Relaxed crystal structures

LaN3 (Fmmm), relaxed in PBE:
{"group": "Fmmm", "cell": {"a": 5.208, "b": 6.172, "c": 18.479}, "sites": [["La", "8i", 0, 0, 0.1778], ["N", "8i", 0, 0, 0.0306], ["N", "16m", 0, 0.3964, 0.1803]]}

LaN3 (C2/m), relaxed in PBE:
{"group": "C2/m", "cell": {"a": 8.075, "b": 4.696, "c": 6.16, "beta": 83.86}, "sites": [["La", "4i", 0.3252, 0, 0.2384], ["N", "4i", 0.6629, 0, 0.1609], ["N", "4i", 0.6827, 0, 0.3605], ["N", "4i", 0.0396, 0, 0.0751]]}

LaBe2N2 (P4/mbm), relaxed in r2SCAN:
{"group": "P4/mbm", "cell": {"a": 5.561, "c": 3.819}, "sites": [["La", "2a", 0, 0, 0], ["Be", "4h", 0.3749, 0.8749, 0.5], ["N", "4h", 0.1715, 0.6715, 0.5]]}

LaB2N2 (Cmmm), relaxed in r2SCAN:
{"group": "Cmmm", "cell": {"a": 4.978, "b": 6.474, "c": 3.539}, "sites": [["La", "2a", 0, 0, 0], ["B", "4j", 0, 0.3676, 0.5], ["N", "4f", 0.25, 0.25, 0.5]]}

LaN3 (C2/m), relaxed in r2SCAN:
{"group": "I2/m", "cell": {"a": 4.081, "b": 6.205, "c": 11.126, "beta": 98.5}, "sites": [["La", "4i", 0.0318, 0, 0.3288], ["N", "8j", 0.0259, 0.4036, 0.3293], ["N", "4i", 0.3996, 0, 0.5362]]}

LiLa2N6 (C2/m), relaxed in r2SCAN:
{"group": "I2/m", "cell": {"a": 4.012, "b": 6.208, "c": 11.232, "beta": 97.15}, "sites": [["La", "4i", 0.0301, 0, 0.3206], ["Li", "2d", 0.5, 0, 0], ["N", "8j", 0.0184, 0.398, 0.3299], ["N", "4i", 0.3953, 0, 0.5343]]}

LiLa2N4(N3) (P-1), relaxed in PBE:
{"group": "P-1", "cell": {"a": 4.301, "b": 3.889, "c": 9.655, "alpha": 75.48, "beta": 92.53, "gamma": 98.42}, "sites": [["La", "2i", 0.2505, 0.838, 0.3679], ["Li", "1e", 0.5, 0.5, 0], ["N", "2i", 0.6324, 0.4339, 0.354], ["N", "2i", 0.8655, 0.254, 0.3601], ["N", "1a", 0, 0, 0], ["N", "2i", 0.2206, 1.0548, 0.0731]]}

La2BN4 (C2/m), relaxed in r2SCAN:
{"group": "C2/m", "cell": {"a": 6.916, "b": 3.88, "c": 9.152, "beta": 115.17}, "sites": [["La", "4i", 0.4856, 0, 0.1967], ["B", "2c", 0, 0, 0.5], ["N", "4i", 0.1024, 0, 0.0441], ["N", "4i", 0.9127, 0, 0.3385]]}

LaBe2N2 (I41/amd), relaxed in r2SCAN:
{"group": "I4_1/amd", "origin": 2, "cell": {"a": 5.408, "c": 9.027}, "sites": [["La", "4a", 0, 0.75, 0.125], ["Be", "8d", 0, 0, 0.5], ["N", "8e", 0, 0.25, 0.5831]]}
